Relaxed crystal structures

TlBiP2S6 (P21), relaxed in HSE06+D3:
{"group": "P2_1", "cell": {"a": 9.964, "b": 7.222, "c": 6.551, "beta": 92.05}, "sites": [["Bi", "2a", 1.0145, 0.369, 0.7163], ["Tl", "2a", 0.5014, 0.5978, 0.7958], ["P", "2a", 0.8284, 0.3885, 0.1858], ["P", "2a", 0.7074, 0.6228, 0.2954], ["S", "2a", 0.0137, 0.5049, 0.1519], ["S", "2a", 0.5186, 0.548, 0.3178], ["S", "2a", 0.7508, 0.299, 0.9193], ["S", "2a", 0.8134, 0.7046, 0.5527], ["S", "2a", 0.8275, 0.1988, 0.4156], ["S", "2a", 0.7406, 0.8159, 0.0794]]}

ScInP2S6 (P-3), relaxed in HSE06+D3:
{"group": "P-3", "cell": {"a": 6.342, "c": 12.957}, "sites": [["In", "2d", "1/3", "2/3", 0.3942], ["Sc", "2c", 0, 0, 0.2236], ["P", "2d", "1/3", "2/3", 0.6765], ["P", "2d", "1/3", "2/3", 0.8457], ["S", "6g", 0.1387, 0.3214, 0.6258], ["S", "6g", 0.6477, 0.9699, 0.8842]]}

ScInP2S6 (P21), relaxed in HSE06+D3:
{"group": "P2_1", "cell": {"a": 9.699, "b": 6.929, "c": 6.203, "beta": 91.6}, "sites": [["Sc", "2a", 0.0019, 0.36, 0.715], ["In", "2a", 0.5072, 0.5936, 0.8277], ["P", "2a", 0.8289, 0.3709, 0.1766], ["P", "2a", 0.7092, 0.6049, 0.3177], ["S", "2a", 0.0116, 0.5029, 0.1164], ["S", "2a", 0.5185, 0.5173, 0.3606], ["S", "2a", 0.7488, 0.2825, 0.8942], ["S", "2a", 0.8386, 0.6743, 0.5723], ["S", "2a", 0.8414, 0.1713, 0.4178], ["S", "2a", 0.739, 0.816, 0.1042]]}

PbSnP2S6 (P21), relaxed in HSE06+D3:
{"group": "P2_1", "cell": {"a": 9.179, "b": 7.361, "c": 6.483, "beta": 91.4}, "sites": [["Sn", "2a", -0.0079, 0.369, 0.7109], ["Pb", "2a", 0.5025, 0.6133, 0.7895], ["P", "2a", 0.8189, 0.3903, 0.1881], ["P", "2a", 0.6853, 0.61, 0.3129], ["S", "2a", 0.0164, 0.4993, 0.1425], ["S", "2a", 0.4863, 0.5038, 0.3524], ["S", "2a", 0.7174, 0.3049, 0.9246], ["S", "2a", 0.79, 0.6904, 0.574], ["S", "2a", 0.8104, 0.1943, 0.4048], ["S", "2a", 0.6968, 0.8041, 0.0944]]}

CdSnP2S6 (P-31c), relaxed in r2SCAN:
{"group": "P-31c", "cell": {"a": 6.457, "c": 13.565}, "sites": [["Cd", "2a", 0, 0, 0.25], ["Sn", "2c", "1/3", "2/3", 0.25], ["P", "4f", "1/3", "2/3", 0.6672], ["S", "12i", 0.045, 0.3535, 0.624]]}

ZnGeP2S6 (P-31c), relaxed in r2SCAN:
{"group": "P-31c", "cell": {"a": 6.145, "c": 13.47}, "sites": [["Zn", "2a", 0, 0, 0.25], ["Ge", "2c", "1/3", "2/3", 0.25], ["P", "4f", "1/3", "2/3", 0.6681], ["S", "12i", 0.0264, 0.3362, 0.6284]]}

CuAlP2S6 (P-3), relaxed in HSE06+D3:
{"group": "P-3", "cell": {"a": 5.89, "c": 12.545}, "sites": [["Cu", "2d", "1/3", "2/3", 0.3392], ["Al", "2c", 0, 0, 0.2367], ["P", "2d", "1/3", "2/3", 0.6674], ["P", "2d", "1/3", "2/3", 0.8396], ["S", "6g", 0.0265, 0.3142, 0.6233], ["S", "6g", 0.6728, 0.9936, 0.8761]]}

PbGeP2S6 (P21), relaxed in HSE06+D3:
{"group": "P2_1", "cell": {"a": 9.193, "b": 7.344, "c": 6.471, "beta": 91.33}, "sites": [["Ge", "2a", -0.0081, 0.335, 0.6684], ["Pb", "2a", 0.5015, 0.6346, 0.8001], ["P", "2a", 0.8212, 0.4185, 0.1886], ["P", "2a", 0.6839, 0.6364, 0.3105], ["S", "2a", 0.0178, 0.5336, 0.1463], ["S", "2a", 0.4874, 0.5276, 0.355], ["S", "2a", 0.7181, 0.3274, 0.9297], ["S", "2a", 0.7947, 0.715, 0.5681], ["S", "2a", 0.8185, 0.2147, 0.4013], ["S", "2a", 0.6946, 0.8278, 0.0885]]}

BiInP2S6 (P21), relaxed in HSE06+D3:
{"group": "P2_1", "cell": {"a": 9.88, "b": 7.225, "c": 6.53, "beta": 91.41}, "sites": [["Bi", "2a", 0.0151, 0.369, 0.7157], ["In", "2a", 0.5029, 0.6001, 0.8004], ["P", "2a", 0.8269, 0.3876, 0.1882], ["P", "2a", 0.7044, 0.6216, 0.2996], ["S", "2a", 0.0136, 0.5042, 0.1516], ["S", "2a", 0.5141, 0.5455, 0.3246], ["S", "2a", 0.7491, 0.2983, 0.9218], ["S", "2a", 0.8105, 0.7036, 0.5566], ["S", "2a", 0.8257, 0.1979, 0.4184], ["S", "2a", 0.7384, 0.8144, 0.0823]]}
